Relaxed structures from a DFT study of these cases:
- Al in place of one Rh atom in the top plane of the Rh(100) surface
- Al in place of one Rh atom 1.8 Å below the Rh(100) surface
- Al in place of one Rh atom 3.7 Å below the Rh(100) surface

They can include metastable forms, forms that only their symmetry keeps from distorting, and reference structures, such as a clean host or a free molecule. Many lattices were held, and may come from another functional. Learned potentials proposed many of the starting structures, and made any amorphous part.

A slab (1 Al and 47 Rh atoms), relaxed in rev-vdW-DF2 with the first 16 atoms held:
48
Lattice="7.6136 0 0 0 7.6136 0 0 0 23" pbc="T T F"
Rh 1.903 0 5.5
Rh 5.71 0 5.5
Rh 0 1.903 5.5
Rh 3.807 1.903 5.5
Rh 1.903 3.807 5.5
Rh 5.71 3.807 5.5
Rh 0 5.71 5.5
Rh 3.807 5.71 5.5
Rh 0 0 7.403
Rh 3.807 0 7.403
Rh 1.903 1.903 7.403
Rh 5.71 1.903 7.403
Rh 0 3.807 7.403
Rh 3.807 3.807 7.403
Rh 1.903 5.71 7.403
Rh 5.71 5.71 7.403
Rh 1.903 0.004 9.301
Rh 5.71 0.005 9.294
Rh 3.812 1.903 9.294
Rh 7.609 1.903 9.294
Rh 1.903 3.803 9.301
Rh 5.71 3.802 9.294
Rh 3.811 5.71 9.301
Rh 7.609 5.71 9.301
Rh 0.001 -0.001 11.216
Rh 3.806 -0.001 11.216
Rh 1.903 1.904 11.192
Rh 5.71 1.903 11.232
Rh 0.001 3.808 11.216
Rh 3.806 3.808 11.216
Rh 1.903 5.71 11.222
Rh 5.71 5.71 11.192
Rh 1.903 0 13.123
Rh 0.007 1.904 13.12
Rh 3.8 1.904 13.12
Rh 1.903 3.807 13.123
Rh 5.71 3.814 13.12
Rh 0 5.71 13.123
Rh 3.807 5.71 13.123
Rh 5.71 7.607 13.12
Rh 1.903 1.904 14.937
Rh 5.71 5.71 14.937
Rh 5.71 1.904 14.951
Rh 0.002 3.809 14.959
Rh 3.805 3.808 14.959
Al 1.904 5.711 14.961
Rh 0.001 7.612 14.959
Rh 3.805 7.612 14.959

A slab (1 Al and 47 Rh atoms), relaxed in rev-vdW-DF2 with the first 16 atoms held:
48
Lattice="7.6136 0 0 0 7.6136 0 0 0 23" pbc="T T F"
Rh 1.903 0 5.5
Rh 5.71 0 5.5
Rh 0 1.903 5.5
Rh 3.807 1.903 5.5
Rh 1.903 3.807 5.5
Rh 5.71 3.807 5.5
Rh 0 5.71 5.5
Rh 3.807 5.71 5.5
Rh 0 0 7.403
Rh 3.807 0 7.403
Rh 1.903 1.903 7.403
Rh 5.71 1.903 7.403
Rh 0 3.807 7.403
Rh 3.807 3.807 7.403
Rh 1.903 5.71 7.403
Rh 5.71 5.71 7.403
Rh 1.903 0 9.296
Rh 5.71 0 9.296
Rh 0 1.903 9.301
Rh 3.807 1.903 9.282
Rh 1.903 3.807 9.296
Rh 5.71 3.807 9.296
Rh 0 5.71 9.282
Rh 3.807 5.71 9.297
Rh 0 0 11.216
Rh 1.903 1.903 11.216
Rh 5.711 1.903 11.216
Rh 0 3.806 11.216
Rh 3.807 3.809 11.213
Rh 1.906 5.71 11.213
Rh 5.708 5.71 11.213
Rh 3.807 7.611 11.213
Rh 1.901 0.003 13.112
Rh 5.713 0.003 13.112
Al 0 1.904 13.107
Rh 3.807 1.903 13.12
Rh 1.901 3.804 13.112
Rh 5.713 3.804 13.112
Rh 0 5.71 13.12
Rh 3.807 5.71 13.133
Rh 0 0.028 14.931
Rh 3.807 0.001 14.948
Rh 1.876 1.903 14.931
Rh 5.738 1.903 14.931
Rh 0 3.779 14.931
Rh 3.807 3.806 14.948
Rh 1.902 5.71 14.948
Rh 5.711 5.71 14.948

A slab (1 Al and 47 Rh atoms), relaxed in rev-vdW-DF2 with the first 16 atoms held:
48
Lattice="7.6136 0 0 0 7.6136 0 0 0 23" pbc="T T F"
Rh 1.903 0 5.5
Rh 5.71 0 5.5
Rh 0 1.903 5.5
Rh 3.807 1.903 5.5
Rh 1.903 3.807 5.5
Rh 5.71 3.807 5.5
Rh 0 5.71 5.5
Rh 3.807 5.71 5.5
Rh 0 0 7.403
Rh 3.807 0 7.403
Rh 1.903 1.903 7.403
Rh 5.71 1.903 7.403
Rh 0 3.807 7.403
Rh 3.807 3.807 7.403
Rh 1.903 5.71 7.403
Rh 5.71 5.71 7.403
Rh 1.901 0 9.293
Rh 5.713 0 9.293
Rh 0 1.906 9.304
Rh 3.807 1.906 9.293
Rh 1.901 3.807 9.304
Rh 5.713 3.807 9.304
Rh 0 5.708 9.304
Rh 3.807 5.707 9.293
Rh 0 0 11.215
Rh 3.807 0 11.225
Rh 1.913 1.894 11.212
Rh 5.701 1.894 11.212
Al 0 3.807 11.196
Rh 3.807 3.807 11.215
Rh 1.913 5.72 11.212
Rh 5.701 5.72 11.212
Rh 1.899 0 13.129
Rh 5.715 0 13.129
Rh 0 1.921 13.115
Rh 3.807 1.908 13.129
Rh 1.885 3.807 13.115
Rh 5.728 3.807 13.115
Rh 0 5.692 13.115
Rh 3.807 5.705 13.129
Rh 3.807 0 14.943
Rh 0 0 14.956
Rh 1.903 1.904 14.954
Rh 5.711 1.904 14.954
Rh 0 3.807 14.951
Rh 3.807 3.807 14.956
Rh 1.903 5.71 14.954
Rh 5.711 5.71 14.954
